Relaxed crystal structures

Ta54P (P4/mmm), no spin, relaxed in r2SCAN:
{"group": "P4/mmm", "cell": {"a": 9.924, "c": 10.097}, "sites": [["P", "1a", 0, 0, 0], ["Ta", "2g", 0, 0, 0.2238], ["Ta", "1b", 0, 0, 0.5], ["Ta", "8s", 0.3344, 0, 0.1673], ["Ta", "4m", 0.3375, 0, 0.5], ["Ta", "8r", 0.3355, 0.3355, 0.1663], ["Ta", "4k", 0.3365, 0.3365, 0.5], ["Ta", "4j", 0.1729, 0.1729, 0], ["Ta", "4n", 0.1662, 0.5, 0], ["Ta", "1c", 0.5, 0.5, 0], ["Ta", "8r", 0.175, 0.175, 0.3407], ["Ta", "8t", 0.1645, 0.5, 0.332], ["Ta", "2h", 0.5, 0.5, 0.331]]}

CoHf24Ta24N24 (Fmm2), no spin, relaxed in r2SCAN:
{"group": "Fmm2", "cell": {"a": 13.145, "b": 19.784, "c": 15.806}, "sites": [["Co", "4a", 0, 0, 0.1924], ["Hf", "4a", 0, 0, 0.0528], ["Ta", "4a", 0, 0, 0.3246], ["N", "4a", 0, 0, 0.9215], ["Hf", "4a", 0, 0, 0.583], ["Ta", "4a", 0, 0, 0.7878], ["N", "4a", 0, 0, 0.45], ["Hf", "8d", 0.2481, 0, 0.0707], ["Ta", "8d", 0.2425, 0, 0.2966], ["N", "8d", 0.25, 0, 0.9332], ["Hf", "8c", 0, 0.1673, 0.0695], ["Ta", "8c", 0, 0.1648, 0.2977], ["N", "8c", 0, 0.1667, 0.9305], ["Hf", "8c", 0, 0.3319, 0.0759], ["Ta", "8c", 0, 0.3331, 0.2917], ["N", "8c", 0, 0.3327, 0.9366], ["Hf", "16e", 0.2498, 0.1683, 0.0724], ["Ta", "16e", 0.2483, 0.1675, 0.2935], ["N", "16e", 0.25, 0.1676, 0.9333], ["N", "16e", 0.126, 0.0845, 0.0611], ["Ta", "16e", 0.1256, 0.0858, 0.1999], ["Hf", "16e", 0.1263, 0.0849, 0.92], ["N", "16e", 0.1249, 0.2499, 0.0654], ["Ta", "16e", 0.124, 0.249, 0.2057], ["Hf", "16e", 0.1247, 0.2499, 0.9245], ["N", "16e", 0.1261, 0.4159, 0.0701], ["Ta", "16e", 0.1295, 0.4164, 0.2065], ["Hf", "16e", 0.1269, 0.4136, 0.9325]]}

Hf24Ta24N24Cl (Fmm2), no spin, relaxed in r2SCAN:
{"group": "Fmm2", "cell": {"a": 13.142, "b": 19.731, "c": 15.84}, "sites": [["Cl", "4a", 0, 0, 0.1848], ["Hf", "4a", 0, 0, 0.0421], ["Ta", "4a", 0, 0, 0.3244], ["N", "4a", 0, 0, 0.9166], ["Hf", "4a", 0, 0, 0.5808], ["Ta", "4a", 0, 0, 0.7859], ["N", "4a", 0, 0, 0.4492], ["Hf", "8d", 0.2449, 0, 0.0715], ["Ta", "8d", 0.2453, 0, 0.2963], ["N", "8d", 0.2495, 0, 0.9337], ["Hf", "8c", 0, 0.1647, 0.0705], ["Ta", "8c", 0, 0.1652, 0.2981], ["N", "8c", 0, 0.1668, 0.9309], ["Hf", "8c", 0, 0.331, 0.0755], ["Ta", "8c", 0, 0.3326, 0.2915], ["N", "8c", 0, 0.3323, 0.9367], ["Hf", "16e", 0.2471, 0.1671, 0.0747], ["Ta", "16e", 0.2487, 0.1674, 0.2939], ["N", "16e", 0.2499, 0.1675, 0.9344], ["N", "16e", 0.1237, 0.0833, 0.0609], ["Ta", "16e", 0.125, 0.0843, 0.2058], ["Hf", "16e", 0.127, 0.0851, 0.9166], ["N", "16e", 0.1248, 0.2495, 0.0661], ["Ta", "16e", 0.1243, 0.2489, 0.2058], ["Hf", "16e", 0.1252, 0.2497, 0.9251], ["N", "16e", 0.1268, 0.4157, 0.07], ["Ta", "16e", 0.1287, 0.4159, 0.2051], ["Hf", "16e", 0.1276, 0.4141, 0.9325]]}
